Relaxed structures from a DFT study of an O vacancy near the interface of amorphous HfO2 on amorphous In2O3

They can include metastable forms and reference structures, such as a clean host or a free molecule. Learned potentials proposed many of the starting structures, and made any amorphous part.

A reaction's end (Hf40In52O157), relaxed in r2SCAN:
249
Lattice="11 0 0 0 11 0 0 0 26.2338" pbc="T T T"
O 10.896 9.491 0.012
Hf 7.731 8.135 0.215
Hf 5.569 5.493 0.325
O 9.535 7.162 0.277
O 5.842 9.472 0.259
O 0 4.568 0.391
O 3.883 6.463 0.528
In 9.851 0.237 0.629
O 1.072 0.84 0.567
In 1.804 5.703 0.585
O 7.743 0.864 0.737
O 2.724 3.687 0.995
O 2.797 9.681 1.114
In 5.736 0.351 1.388
In 0.765 2.918 1.42
In 4.324 8.299 1.423
O 3.784 1.278 1.593
O 6.493 7.194 1.643
O 8.662 9.341 1.676
O 9.904 1.992 1.887
In 10.713 8.334 1.911
In 7.93 2.874 2.043
O 5.572 4.619 2.104
O 1.502 7.259 2.081
In 2.121 0.157 2.45
O 6.099 2.029 2.632
In 4.181 3.079 2.699
O 0.998 4.77 2.897
O 8.248 4.732 3.037
O 0.19 10.201 3.073
O 5.621 10.176 3.227
O 1.371 1.965 3.294
In 7.482 9.183 3.343
O 4.243 7.513 3.404
In 6.493 5.941 3.456
In 10.142 5.356 3.638
In 2.347 6.452 3.795
O 10.011 7.476 3.761
In 10.281 1.43 3.91
O 8.237 1.992 4.091
O 3.483 4.519 4.177
O 7.143 7.58 4.513
O 2.666 10.571 4.502
In 6.329 0.956 4.572
O 4.345 2.004 4.649
O 10.406 3.424 4.75
In 1.548 3.625 4.67
In 4.217 9.058 4.858
O 7.87 10.427 4.961
In 0.773 9.605 5.053
O 2.217 8.059 5.282
O 6.404 5.008 5.42
In 8.295 3.579 5.518
O 1.239 5.603 5.575
O 10.687 0.481 5.699
O 9.215 5.502 5.695
In 8.929 7.532 5.679
In 4.783 3.721 5.817
In 3.184 0.886 6.135
O 6.687 2.38 6.235
O 5.075 10.692 6.177
O 1.818 2.579 6.444
O 10.338 8.909 6.486
O 4.59 7.919 6.651
In 8.961 10.568 6.684
In 2.593 6.75 6.997
In 10.729 4.988 7.068
In 5.992 6.344 7.147
O 4.149 5.208 7.224
O 7.538 7.894 7.21
O 9.614 3.133 7.433
In 0.307 1.6 7.529
O 4.195 2.354 7.471
O 1.868 10.92 7.593
In 5.979 1.374 7.898
In 5.68 9.34 7.895
O 7.376 10.767 8.122
O 1.542 5.067 8.163
O 10.05 6.531 8.339
O 10.094 0.119 8.404
In 2.942 3.638 8.531
O 7.241 5.179 8.616
O 1.689 7.734 8.581
In 0.322 9.275 8.6
O 4.691 10.963 9.043
In 8.208 7.194 9.129
O 5.894 7.682 9.163
O 1.481 2.196 9.343
In 8.659 3.527 9.339
In 2.631 0.362 9.595
O 6.582 2.411 9.621
O 9.495 8.88 9.726
In 0.694 6.135 9.751
O 10.412 4.416 9.973
In 8.599 10.829 10.021
O 3.992 4.289 10.169
In 5.99 4.512 10.205
O 1.276 10.027 10.411
O 9.297 1.835 10.612
In 5.552 0.872 10.907
O 6.62 10.036 10.963
In 0.339 2.928 11.056
O 7.824 7.338 11.248
In 5.625 8.051 11.228
O 3.569 1.201 11.311
O 7.794 4.293 11.299
O 1.63 4.796 11.52
O 0.462 7.254 11.479
O 3.529 7.547 11.463
O 5.681 5.932 11.769
In 9.61 8.255 11.845
In 3.605 5.459 11.986
In 1.969 8.805 11.99
O 9.003 10.325 12.094
In 8.298 2.629 12.42
O 6.707 1.282 12.547
O 0.943 1.63 12.669
In 7.595 5.832 12.813
O 10.235 3.682 12.862
In 0.179 5.541 12.929
In 3.022 2.268 13.044
O 4.478 3.699 13.092
In 7.156 10.309 13.228
In 10.558 0.025 13.261
O 5.586 8.861 13.294
O 9.429 6.705 13.409
O 10.945 8.985 13.376
O 9.265 1.567 13.989
O 7.263 3.704 14.193
O 1.634 3.903 14.197
O 3.918 6.02 14.172
In 2.368 10.27 14.39
O 3.686 1.006 14.543
Hf 0.153 2.627 14.583
O 6.48 6.293 14.591
O 0.754 6.418 14.748
Hf 5.35 4.334 14.808
O 8.591 9.131 14.782
Hf 4.789 7.885 14.879
O 6.918 0.342 15.145
O 0.597 0.542 15.058
Hf 10.436 8.044 15.144
Hf 2.391 5.484 15.521
Hf 7.955 2.221 15.569
O 9.716 3.603 15.64
O 1.256 8.852 15.617
O 3.911 9.67 15.805
O 3.608 3.852 15.932
Hf 4.922 0.584 16.115
O 6.181 8.389 16.121
O 5.915 2.587 16.185
O 9.27 6.454 16.272
O 3.362 7.128 16.352
O 9.162 0.843 16.539
Hf 7.265 6.808 16.544
Hf 8.104 10.084 16.51
O 0.921 2.436 16.583
O 5.784 5.322 16.718
O 10.114 9.424 16.895
Hf 0.128 0.716 17.321
Hf 9.446 4.669 17.294
Hf 2.272 8.541 17.295
O 1.739 5.02 17.374
O 8.061 3.183 17.456
O 6.238 10.692 17.466
O 3.682 1.098 17.577
Hf 2.595 3.085 17.641
O 7.967 8.338 17.804
O 1.52 10.378 17.906
Hf 6.276 3.94 18.005
O 0.7 7.476 18.081
O 7.713 5.567 18.272
O 4.44 3.371 18.543
O 10.645 4.416 18.802
Hf 9.975 8.603 18.814
O 8.487 10.396 18.796
O 1.557 1.654 18.929
O 10.143 1.51 19.007
O 3.246 9.014 19.107
Hf 6.591 9.66 19.115
O 5.892 7.803 19.344
Hf 2.958 0.12 19.352
Hf 1.25 5.809 19.353
O 2.169 3.871 19.625
O 3.187 6.233 19.586
O 9.101 7.174 19.915
O 4.988 10.677 19.929
Hf 0.286 2.888 20.111
O 6.155 4.448 20.078
Hf 7.181 6.383 20.229
O 10.504 9.883 20.261
Hf 8.982 0.577 20.407
Hf 4.124 3.639 20.515
Hf 4.059 7.669 20.475
O 7.232 1.776 20.585
O 0.54 7.419 20.609
O 3.705 1.674 20.777
O 7.219 10.21 21.05
O 0.332 4.897 21.171
O 1.963 10.717 21.19
O 9.624 2.454 21.318
O 8.468 5.103 21.293
Hf 5.66 0.748 21.54
O 5.506 6.657 21.502
Hf 0.878 9.075 21.727
Hf 7.475 3.463 21.826
Hf 9.941 6.505 21.828
O 1.129 2.441 21.979
O 3.231 4.687 21.975
O 7.831 7.562 21.998
O 2.82 8.048 22.023
O 5.405 2.825 22.151
O 9.348 0.101 22.37
O 10.04 8.498 22.635
O 4.283 10.905 22.731
Hf 2.506 1.04 22.81
Hf 8.077 9.536 22.873
Hf 1.353 4.424 23.004
O 6.487 4.769 23.187
O 0.692 6.447 23.182
Hf 10.263 1.756 23.271
Hf 6.505 6.79 23.38
O 6.81 0.303 23.508
O 8.245 2.757 23.505
Hf 4.468 4.377 23.612
O 6.186 8.819 23.636
O 0.844 0.568 23.809
O 3.023 2.797 23.811
O 1.183 9.015 23.814
O 9.255 6.257 23.899
O 10.787 3.628 23.985
O 4.587 6.417 23.972
Hf 2.647 7.291 23.996
O 2.525 5.21 24.492
Hf 5.052 10.287 24.539
Hf 10.492 7.854 24.686
O 8.602 8.996 24.795
O 3.162 0.416 24.869
O 3.545 8.897 24.91
O 9.39 1.102 25.012
Hf 7.46 1.748 25.096
In 9.422 4.702 25.299
O 6.91 6.545 25.422
O 4.994 3.88 25.514
O 5.506 1.123 25.575
O 1.295 7.351 25.596
Hf 1.803 10.077 25.552
In 3.554 2.236 25.877
O 7.862 3.572 26.176

A reaction's end (H2Hf40In52O157), relaxed in HSE06:
251
Lattice="11 0 0 0 11 0 0 0 26.2338" pbc="T T T"
O 10.88 9.491 0.022
Hf 7.717 8.112 0.245
Hf 5.527 5.526 0.335
O 9.517 7.181 0.318
O 5.78 9.465 0.293
O 10.983 4.526 0.384
O 3.83 6.468 0.533
In 9.831 0.228 0.635
O 1.039 0.855 0.563
In 1.758 5.68 0.629
O 7.735 0.828 0.728
O 2.704 3.673 0.989
O 2.737 9.719 1.099
In 5.724 0.358 1.394
In 0.749 2.893 1.405
In 4.223 8.318 1.384
O 3.778 1.294 1.604
O 6.468 7.148 1.62
O 8.629 9.333 1.706
O 9.885 1.963 1.909
In 10.704 8.342 1.919
In 7.936 2.877 2.03
O 5.561 4.634 2.109
O 1.485 7.26 2.081
In 2.095 0.176 2.446
O 6.112 2.042 2.611
In 4.19 3.099 2.688
O 0.988 4.781 2.877
O 8.286 4.754 2.948
O 0.201 10.184 3.072
O 1.341 1.978 3.284
O 5.63 10.253 3.267
In 6.575 5.932 3.422
O 4.174 7.632 3.375
In 7.461 9.254 3.373
In 10.143 5.356 3.617
In 2.34 6.501 3.798
O 10.051 7.458 3.763
In 10.266 1.491 3.938
O 8.231 2.073 4.114
O 3.471 4.553 4.152
O 7.191 7.591 4.457
O 2.647 10.619 4.514
In 6.329 1.019 4.573
O 4.358 2.069 4.646
In 1.559 3.653 4.638
O 10.421 3.464 4.772
In 4.189 9.121 4.857
In 0.763 9.634 5.045
O 7.864 10.497 4.97
O 2.207 8.096 5.295
O 6.408 5.048 5.401
In 8.297 3.606 5.568
O 1.264 5.627 5.562
In 8.951 7.542 5.648
O 10.67 0.506 5.694
O 9.214 5.515 5.671
In 4.773 3.788 5.801
In 3.181 0.945 6.126
O 6.676 2.428 6.242
O 5.05 10.761 6.187
O 1.798 2.592 6.4
O 10.328 8.938 6.461
O 4.609 7.994 6.633
In 8.961 10.578 6.687
In 10.751 5.01 7.018
In 2.59 6.789 6.988
In 5.996 6.404 7.124
O 4.154 5.288 7.184
O 7.564 7.898 7.174
In 0.309 1.63 7.515
O 4.182 2.431 7.462
O 9.627 3.184 7.453
O 1.876 10.983 7.609
In 5.963 1.426 7.888
In 5.664 9.409 7.889
O 7.371 10.811 8.101
O 1.536 5.089 8.153
O 10.04 6.498 8.319
O 10.101 0.148 8.392
In 2.945 3.689 8.553
O 7.244 5.223 8.615
O 1.653 7.755 8.55
In 0.363 9.349 8.611
O 4.694 0.026 9.044
In 8.23 7.231 9.088
O 5.916 7.757 9.132
O 1.462 2.255 9.323
In 8.683 3.585 9.357
In 2.645 0.45 9.592
O 6.574 2.462 9.6
In 0.667 6.162 9.72
O 9.531 8.909 9.706
O 10.411 4.462 10.05
In 8.6 10.847 10.011
O 4.01 4.439 10.114
In 6.006 4.548 10.189
O 1.361 10.058 10.401
O 9.287 1.864 10.598
In 5.575 0.941 10.887
O 6.649 10.091 10.926
In 0.352 2.951 11.067
O 3.595 1.454 11.202
O 7.857 7.355 11.197
In 5.67 8.072 11.194
O 7.787 4.304 11.312
O 1.656 4.814 11.544
O 0.477 7.274 11.453
O 3.573 7.599 11.5
O 5.704 5.971 11.743
In 9.626 8.265 11.823
In 3.627 5.504 11.975
In 1.971 8.809 11.993
O 9.024 10.329 12.08
H 4.073 10.646 12.142
In 8.313 2.647 12.424
H 4.553 10.13 12.408
O 6.734 1.291 12.527
O 0.949 1.631 12.654
In 7.596 5.872 12.782
O 10.254 3.686 12.874
In 0.182 5.549 12.904
In 3.023 2.32 13.049
O 4.489 3.737 13.077
In 10.574 0.028 13.246
In 7.189 10.331 13.206
O 5.719 8.798 13.287
O 9.434 6.703 13.367
O 10.909 8.986 13.386
O 9.276 1.559 13.976
O 7.267 3.666 14.197
O 1.655 3.872 14.204
O 3.924 6.027 14.17
In 2.33 10.265 14.406
O 3.664 1.012 14.513
Hf 0.155 2.619 14.582
O 6.507 6.251 14.579
O 0.753 6.401 14.725
Hf 5.371 4.327 14.8
O 8.583 9.089 14.812
Hf 4.789 7.883 14.862
O 6.927 0.327 15.128
O 0.589 0.535 15.051
Hf 10.427 8.029 15.139
Hf 2.397 5.478 15.509
Hf 7.957 2.207 15.562
O 9.713 3.579 15.647
O 1.242 8.837 15.633
O 3.947 9.675 15.709
O 3.621 3.857 15.931
Hf 4.917 0.574 16.085
O 6.142 8.334 16.146
O 5.917 2.57 16.177
O 9.273 6.429 16.271
O 3.343 7.144 16.331
O 9.166 0.827 16.534
Hf 7.264 6.787 16.536
Hf 8.109 10.074 16.512
O 0.921 2.416 16.581
O 5.789 5.303 16.707
O 10.11 9.416 16.916
Hf 0.127 0.696 17.317
Hf 9.437 4.647 17.294
Hf 2.227 8.498 17.322
O 1.743 5.01 17.363
O 6.231 10.669 17.442
O 8.049 3.169 17.45
O 3.676 1.071 17.552
Hf 2.597 3.076 17.625
O 7.957 8.324 17.801
O 1.524 10.358 17.903
Hf 6.267 3.922 17.996
O 0.666 7.449 18.091
O 7.702 5.549 18.269
O 4.44 3.335 18.545
O 10.645 4.385 18.79
Hf 9.941 8.585 18.825
O 8.469 10.377 18.8
O 1.565 1.638 18.918
O 10.152 1.471 19.009
O 3.248 9.004 19.097
Hf 6.573 9.647 19.102
Hf 2.955 0.104 19.343
Hf 1.234 5.782 19.355
O 5.884 7.796 19.367
O 2.171 3.855 19.612
O 3.154 6.251 19.572
O 9.067 7.162 19.931
O 4.988 10.67 19.925
Hf 0.289 2.858 20.102
O 6.144 4.427 20.073
Hf 7.162 6.364 20.242
O 10.482 9.858 20.271
Hf 8.981 0.548 20.415
Hf 4.123 3.603 20.514
Hf 4.039 7.662 20.482
O 7.234 1.754 20.609
O 0.506 7.399 20.608
O 3.695 1.643 20.789
O 7.21 10.186 21.05
O 0.321 4.866 21.155
O 1.953 10.686 21.187
O 9.643 2.403 21.316
O 8.453 5.081 21.298
Hf 5.665 0.72 21.546
O 5.48 6.643 21.502
Hf 0.859 9.049 21.736
Hf 7.45 3.45 21.838
Hf 9.928 6.484 21.837
O 1.135 2.419 21.97
O 3.231 4.658 21.959
O 7.812 7.525 22.029
O 2.793 8.037 22.027
O 5.398 2.802 22.146
O 9.336 0.067 22.378
O 10.02 8.465 22.647
O 4.279 10.891 22.737
Hf 2.516 1.03 22.792
Hf 8.058 9.509 22.882
Hf 1.351 4.403 22.981
O 0.703 6.424 23.143
O 6.458 4.762 23.18
Hf 10.263 1.721 23.264
Hf 6.453 6.787 23.388
O 6.797 0.28 23.512
O 8.245 2.732 23.5
Hf 4.441 4.367 23.619
O 6.156 8.813 23.637
O 0.856 0.537 23.798
O 3.026 2.78 23.807
O 1.145 8.981 23.835
O 9.293 6.213 23.933
O 10.796 3.587 23.969
O 4.551 6.411 23.982
Hf 2.601 7.268 24.008
O 2.517 5.184 24.46
Hf 5.024 10.274 24.553
Hf 10.461 7.832 24.708
O 8.57 8.959 24.803
O 3.162 0.429 24.871
O 3.493 8.902 24.919
O 9.392 1.073 25.009
Hf 7.463 1.712 25.094
In 9.434 4.626 25.271
O 6.881 6.543 25.415
O 4.984 3.889 25.523
Hf 1.764 10.117 25.523
O 5.503 1.109 25.581
O 1.242 7.269 25.593
In 3.564 2.242 25.878
O 7.893 3.517 26.163

A reaction's end (H2Hf40In52O157), relaxed in HSE06:
251
Lattice="11 0 0 0 11 0 0 0 26.2338" pbc="T T T"
O 10.891 9.493 0.023
Hf 7.726 8.116 0.242
Hf 5.532 5.536 0.32
O 9.527 7.178 0.311
O 5.801 9.472 0.285
O 10.985 4.524 0.387
O 3.833 6.476 0.519
In 9.838 0.226 0.647
O 1.047 0.857 0.57
In 1.768 5.669 0.617
O 7.744 0.838 0.738
O 2.709 3.673 0.992
O 2.749 9.718 1.107
In 5.729 0.365 1.391
In 0.752 2.893 1.412
In 4.245 8.32 1.377
O 3.784 1.299 1.604
O 6.46 7.159 1.607
O 8.645 9.332 1.698
O 9.892 1.961 1.925
In 10.721 8.335 1.912
In 7.941 2.874 2.024
O 5.563 4.639 2.095
O 1.491 7.238 2.071
In 2.103 0.178 2.45
O 6.118 2.043 2.621
In 4.2 3.105 2.687
O 0.988 4.753 2.879
O 8.291 4.76 2.915
O 0.216 10.168 3.063
O 5.624 10.247 3.247
O 1.339 1.97 3.294
In 6.578 5.934 3.406
O 4.178 7.625 3.363
In 7.461 9.265 3.356
In 10.146 5.336 3.596
In 2.344 6.496 3.791
O 10.091 7.441 3.758
In 10.265 1.504 3.959
O 8.236 2.099 4.121
O 3.477 4.564 4.149
O 7.221 7.59 4.422
O 2.649 10.621 4.514
In 6.321 1.023 4.574
O 4.34 2.084 4.643
In 1.585 3.636 4.64
O 10.446 3.469 4.818
In 4.189 9.123 4.83
O 7.888 10.519 4.931
In 0.777 9.632 5.034
O 2.209 8.087 5.291
O 6.398 5.067 5.39
In 8.277 3.61 5.579
O 9.198 5.503 5.636
O 1.284 5.616 5.557
In 8.986 7.535 5.613
O 10.679 0.496 5.696
In 4.767 3.804 5.806
In 3.192 0.935 6.135
O 5.061 10.769 6.13
O 6.651 2.451 6.23
O 1.792 2.564 6.415
O 10.36 8.931 6.462
O 4.618 8.017 6.599
In 8.968 10.564 6.666
In 10.743 4.942 6.949
In 2.588 6.767 6.977
In 6.001 6.441 7.088
O 7.607 7.923 7.112
O 4.161 5.306 7.201
O 4.184 2.445 7.449
In 0.314 1.602 7.538
O 9.598 3.154 7.464
O 1.88 10.933 7.617
In 5.689 9.445 7.831
In 5.978 1.463 7.896
O 7.381 10.845 8.033
O 1.502 5.01 8.13
O 10.025 6.444 8.25
O 10.105 0.13 8.394
In 2.912 3.628 8.566
O 7.235 5.216 8.615
O 1.668 7.697 8.574
In 0.363 9.302 8.567
O 4.708 0.058 8.971
In 8.237 7.233 9.029
O 5.966 7.742 9.018
O 1.471 2.178 9.369
In 8.624 3.566 9.365
In 2.663 0.328 9.61
O 6.562 2.5 9.611
In 0.596 6.075 9.66
O 9.544 8.885 9.658
In 8.626 10.854 9.995
O 3.96 4.36 10.149
O 10.339 4.428 10.092
In 5.944 4.624 10.166
O 1.301 9.989 10.41
O 9.261 1.875 10.633
H 3.895 8.898 10.755
O 6.724 10.156 10.765
In 5.593 0.923 10.888
In 5.629 8.261 11.037
In 0.311 2.903 11.086
O 7.845 7.401 11.128
O 3.604 1.178 11.282
O 7.665 4.324 11.378
O 0.453 7.19 11.374
O 1.616 4.743 11.529
O 5.505 6.146 11.634
In 9.665 8.282 11.768
In 1.977 8.654 11.855
In 3.575 5.305 12.089
O 9.038 10.297 12.069
O 6.753 1.225 12.534
In 8.274 2.653 12.482
O 0.934 1.582 12.688
In 7.555 5.988 12.656
O 10.229 3.678 12.899
In 0.176 5.54 12.894
O 3.187 7.367 12.854
In 3.032 2.151 13.042
O 4.555 3.513 12.98
H 2.628 10.127 12.995
O 5.757 8.798 13.119
O 9.443 6.766 13.312
O 0.125 8.989 13.272
In 7.213 10.301 13.253
In 10.54 10.979 13.3
O 9.291 1.535 14.018
O 1.673 3.822 14.17
O 7.259 3.486 14.275
O 4.036 5.557 14.268
O 6.478 6.158 14.409
Hf 4.774 7.495 14.396
O 3.772 1.004 14.598
Hf 0.144 2.623 14.592
O 8.681 9.194 14.705
In 2.305 10.41 14.728
Hf 5.341 4.045 14.827
O 0.684 6.287 14.791
O 0.565 0.541 15.106
Hf 10.428 7.976 15.108
O 6.949 0.297 15.181
Hf 2.393 5.379 15.511
O 1.219 8.825 15.598
Hf 7.99 2.144 15.651
O 9.724 3.569 15.69
O 5.931 8.244 15.821
O 3.585 3.671 15.961
O 3.32 7.148 16.043
Hf 4.941 0.525 16.231
O 9.144 6.444 16.182
O 3.708 9.844 16.174
O 5.946 2.49 16.315
Hf 7.114 6.815 16.44
Hf 8.155 10.018 16.515
O 9.223 0.758 16.605
O 0.947 2.433 16.6
O 5.795 5.211 16.604
O 10.034 9.136 16.901
Hf 2.388 8.528 17.219
Hf 9.393 4.716 17.278
Hf 0.155 0.773 17.409
O 1.86 5.007 17.399
O 8.084 3.179 17.505
O 6.311 10.677 17.499
O 3.699 1.12 17.689
Hf 2.627 3.034 17.68
O 7.679 8.336 17.673
O 1.435 10.311 17.941
Hf 6.29 3.932 18.011
O 0.787 7.418 18.064
O 7.637 5.59 18.246
O 4.449 3.428 18.569
O 10.658 4.443 18.744
O 8.581 10.25 18.827
Hf 10.156 8.566 18.897
O 10.109 1.53 19.034
O 1.522 1.613 18.96
O 3.218 8.967 19.109
Hf 6.634 9.595 19.113
Hf 1.285 5.792 19.317
Hf 2.945 0.065 19.372
O 5.86 7.783 19.399
O 2.165 3.834 19.647
O 3.211 6.209 19.619
O 9.055 7.226 19.873
O 4.988 10.602 19.942
Hf 0.264 2.908 20.117
O 6.181 4.424 20.101
Hf 7.167 6.365 20.232
O 10.58 9.915 20.318
Hf 8.993 0.531 20.423
Hf 4.134 3.62 20.532
Hf 4.052 7.661 20.503
O 7.246 1.746 20.6
O 0.481 7.457 20.552
O 3.723 1.641 20.768
O 7.242 10.194 21.048
O 0.32 4.899 21.145
O 2.001 10.684 21.231
O 9.631 2.429 21.336
O 8.478 5.098 21.28
Hf 5.664 0.715 21.518
O 5.497 6.633 21.523
Hf 7.475 3.452 21.824
Hf 9.932 6.511 21.825
Hf 0.896 9.06 21.773
O 1.135 2.436 21.973
O 3.24 4.669 21.979
O 7.836 7.532 22.019
O 2.801 8.033 22.049
O 5.412 2.805 22.143
O 9.342 0.085 22.386
O 10.036 8.484 22.651
O 4.299 10.917 22.749
Hf 2.527 1.049 22.806
Hf 8.067 9.522 22.891
Hf 1.356 4.427 22.975
O 0.719 6.456 23.115
O 6.485 4.758 23.182
Hf 10.27 1.74 23.273
Hf 6.482 6.782 23.385
O 6.819 0.272 23.525
O 8.25 2.735 23.504
Hf 4.464 4.367 23.62
O 6.167 8.81 23.631
O 0.867 0.552 23.803
O 3.043 2.789 23.814
O 9.308 6.224 23.918
O 1.162 8.993 23.858
O 10.803 3.611 23.967
O 4.579 6.404 24.008
Hf 2.623 7.272 24.03
O 2.518 5.192 24.465
Hf 5.044 10.281 24.552
Hf 10.472 7.843 24.708
O 8.581 8.966 24.806
O 3.173 0.434 24.877
O 3.512 8.908 24.93
O 9.408 1.082 25.02
Hf 7.476 1.715 25.093
In 9.436 4.644 25.274
O 6.91 6.537 25.414
O 4.993 3.888 25.525
Hf 1.778 10.13 25.538
O 5.515 1.117 25.582
O 1.243 7.26 25.59
In 3.575 2.248 25.881
O 7.902 3.521 26.161

A reaction's end (Hf40In52O157), relaxed in HSE06:
249
Lattice="11 0 0 0 11 0 0 0 26.2338" pbc="T T T"
O 10.887 9.49 0.027
Hf 7.724 8.11 0.247
Hf 5.543 5.521 0.346
O 9.525 7.176 0.315
O 5.79 9.461 0.296
O -0.001 4.526 0.388
O 3.846 6.466 0.534
In 9.844 0.23 0.638
O 1.049 0.853 0.573
In 1.775 5.679 0.611
O 7.746 0.829 0.734
O 2.714 3.673 0.998
O 2.744 9.71 1.106
In 5.734 0.354 1.4
In 0.76 2.896 1.421
In 4.236 8.314 1.391
O 3.785 1.289 1.61
O 6.484 7.14 1.628
O 8.636 9.325 1.711
O 9.896 1.963 1.916
In 10.709 8.333 1.924
In 7.945 2.868 2.038
O 5.566 4.629 2.12
O 1.485 7.243 2.08
In 2.103 0.169 2.453
O 6.119 2.037 2.619
In 4.196 3.09 2.699
O 0.992 4.768 2.896
O 8.293 4.742 2.962
O 0.205 10.176 3.079
O 1.351 1.97 3.297
O 5.639 10.242 3.265
In 6.582 5.919 3.433
O 4.177 7.619 3.378
In 7.467 9.238 3.377
In 10.149 5.348 3.633
In 2.34 6.485 3.798
O 10.052 7.452 3.773
In 10.275 1.478 3.943
O 8.238 2.054 4.119
O 3.475 4.538 4.167
O 7.191 7.58 4.467
O 2.65 10.607 4.52
In 6.335 1.003 4.58
O 4.366 2.05 4.654
In 1.562 3.642 4.657
O 10.424 3.448 4.783
In 4.188 9.103 4.863
O 7.867 10.478 4.979
In 0.766 9.623 5.051
O 2.205 8.082 5.294
O 6.413 5.03 5.413
In 8.307 3.587 5.576
O 1.263 5.615 5.576
O 10.676 0.495 5.702
O 9.217 5.503 5.685
In 8.948 7.532 5.66
In 4.782 3.769 5.809
In 3.189 0.925 6.137
O 5.054 10.73 6.187
O 6.69 2.404 6.254
O 1.809 2.584 6.422
O 10.327 8.928 6.471
O 4.602 7.966 6.639
In 8.962 10.575 6.693
In 10.747 5.004 7.04
In 2.592 6.775 6.991
In 5.994 6.384 7.135
O 4.154 5.263 7.203
O 7.557 7.88 7.184
In 0.32 1.613 7.53
O 4.195 2.412 7.463
O 9.631 3.17 7.462
O 1.879 10.967 7.611
In 5.971 1.413 7.907
In 5.664 9.389 7.89
O 7.374 10.794 8.117
O 1.538 5.076 8.166
O 10.033 6.495 8.339
O 10.101 0.138 8.399
In 2.946 3.67 8.541
O 1.651 7.741 8.55
O 7.236 5.202 8.629
In 0.342 9.319 8.608
O 4.693 0.01 9.041
In 8.214 7.22 9.106
O 5.911 7.743 9.143
O 1.488 2.227 9.349
In 8.682 3.571 9.364
In 2.643 0.404 9.607
O 6.568 2.432 9.629
In 0.673 6.151 9.734
O 9.51 8.902 9.709
O 10.417 4.441 10.039
In 8.599 10.844 10.019
O 4.006 4.335 10.151
In 5.999 4.522 10.202
O 1.327 10.033 10.396
O 9.285 1.855 10.606
In 5.562 0.897 10.912
O 6.619 10.063 10.952
In 0.356 2.944 11.074
O 7.843 7.359 11.217
In 5.635 8.071 11.208
O 3.587 1.23 11.317
O 7.788 4.3 11.319
O 1.646 4.814 11.539
O 0.471 7.27 11.458
O 3.548 7.565 11.466
O 5.691 5.957 11.742
In 9.624 8.266 11.826
In 3.619 5.476 11.978
In 1.986 8.813 11.979
O 9.009 10.326 12.085
In 8.307 2.639 12.429
O 6.732 1.28 12.537
O 0.947 1.627 12.662
In 7.594 5.872 12.782
O 10.252 3.686 12.876
In 0.178 5.55 12.909
In 3.03 2.273 13.061
O 4.476 3.709 13.082
In 7.163 10.316 13.216
In 10.555 0.023 13.265
O 5.623 8.85 13.278
O 9.433 6.709 13.374
O 10.937 8.991 13.37
O 9.273 1.563 13.984
O 7.261 3.664 14.204
O 1.655 3.874 14.206
O 3.923 6.021 14.163
In 2.365 10.266 14.388
O 3.682 0.998 14.542
Hf 0.158 2.62 14.582
O 6.496 6.262 14.571
O 0.754 6.402 14.729
Hf 5.365 4.324 14.799
O 8.6 9.117 14.785
Hf 4.789 7.884 14.861
O 0.602 0.536 15.047
O 6.925 0.326 15.141
Hf 10.436 8.036 15.131
Hf 2.397 5.474 15.508
Hf 7.958 2.204 15.571
O 1.252 8.845 15.612
O 9.716 3.577 15.652
O 3.922 9.662 15.769
O 3.624 3.855 15.933
Hf 4.927 0.568 16.112
O 6.179 8.36 16.104
O 5.919 2.566 16.192
O 9.267 6.429 16.265
O 3.353 7.132 16.33
O 9.171 0.82 16.537
Hf 7.267 6.791 16.536
Hf 8.112 10.065 16.509
O 0.928 2.419 16.581
O 5.797 5.304 16.701
O 10.108 9.391 16.902
Hf 0.134 0.706 17.319
Hf 9.438 4.65 17.295
Hf 2.256 8.524 17.295
O 1.75 5.009 17.364
O 8.055 3.168 17.458
O 6.243 10.667 17.459
O 3.688 1.076 17.573
Hf 2.603 3.078 17.632
O 7.956 8.322 17.801
O 1.521 10.365 17.906
Hf 6.272 3.926 17.997
O 0.693 7.46 18.082
O 7.704 5.552 18.27
O 4.443 3.348 18.547
O 10.651 4.395 18.79
Hf 9.963 8.583 18.825
O 8.489 10.37 18.802
O 1.568 1.643 18.922
O 10.156 1.481 19.011
O 3.25 9.008 19.093
Hf 6.59 9.643 19.113
Hf 1.245 5.792 19.346
Hf 2.959 0.106 19.351
O 5.889 7.794 19.359
O 2.175 3.86 19.616
O 3.167 6.247 19.582
O 9.072 7.17 19.93
O 4.994 10.657 19.938
Hf 0.293 2.868 20.105
O 6.151 4.429 20.077
Hf 7.169 6.365 20.243
O 10.498 9.864 20.27
Hf 8.992 0.55 20.416
Hf 4.128 3.609 20.518
Hf 4.046 7.67 20.477
O 7.242 1.755 20.612
O 0.507 7.406 20.599
O 3.707 1.646 20.786
O 7.224 10.19 21.054
O 0.327 4.873 21.157
O 1.96 10.693 21.194
O 9.649 2.408 21.32
O 8.461 5.083 21.298
Hf 5.672 0.722 21.549
O 5.489 6.653 21.5
Hf 0.866 9.053 21.736
Hf 7.457 3.452 21.84
Hf 9.935 6.487 21.836
O 1.143 2.425 21.974
O 3.236 4.659 21.966
O 7.82 7.526 22.032
O 2.8 8.044 22.023
O 5.405 2.804 22.149
O 9.348 0.07 22.381
O 10.028 8.468 22.648
O 4.286 10.899 22.744
Hf 2.521 1.035 22.8
Hf 8.067 9.512 22.886
Hf 1.357 4.408 22.983
O 0.715 6.433 23.139
O 6.464 4.766 23.18
Hf 10.269 1.727 23.269
Hf 6.456 6.791 23.388
O 6.806 0.283 23.517
O 8.249 2.734 23.503
Hf 4.449 4.368 23.624
O 6.164 8.818 23.638
O 0.863 0.547 23.807
O 3.034 2.782 23.815
O 1.153 8.989 23.834
O 9.307 6.215 23.934
O 10.801 3.595 23.971
O 4.553 6.414 23.973
Hf 2.609 7.274 24.003
O 2.519 5.188 24.469
Hf 5.033 10.277 24.557
Hf 10.47 7.836 24.707
O 8.579 8.961 24.806
O 3.169 0.429 24.88
O 3.502 8.904 24.919
O 9.4 1.077 25.013
Hf 7.471 1.716 25.099
In 9.445 4.635 25.282
O 6.884 6.544 25.416
O 4.993 3.89 25.527
Hf 1.773 10.114 25.531
O 5.513 1.11 25.589
O 1.254 7.28 25.591
In 3.572 2.242 25.886
O 7.902 3.522 26.171
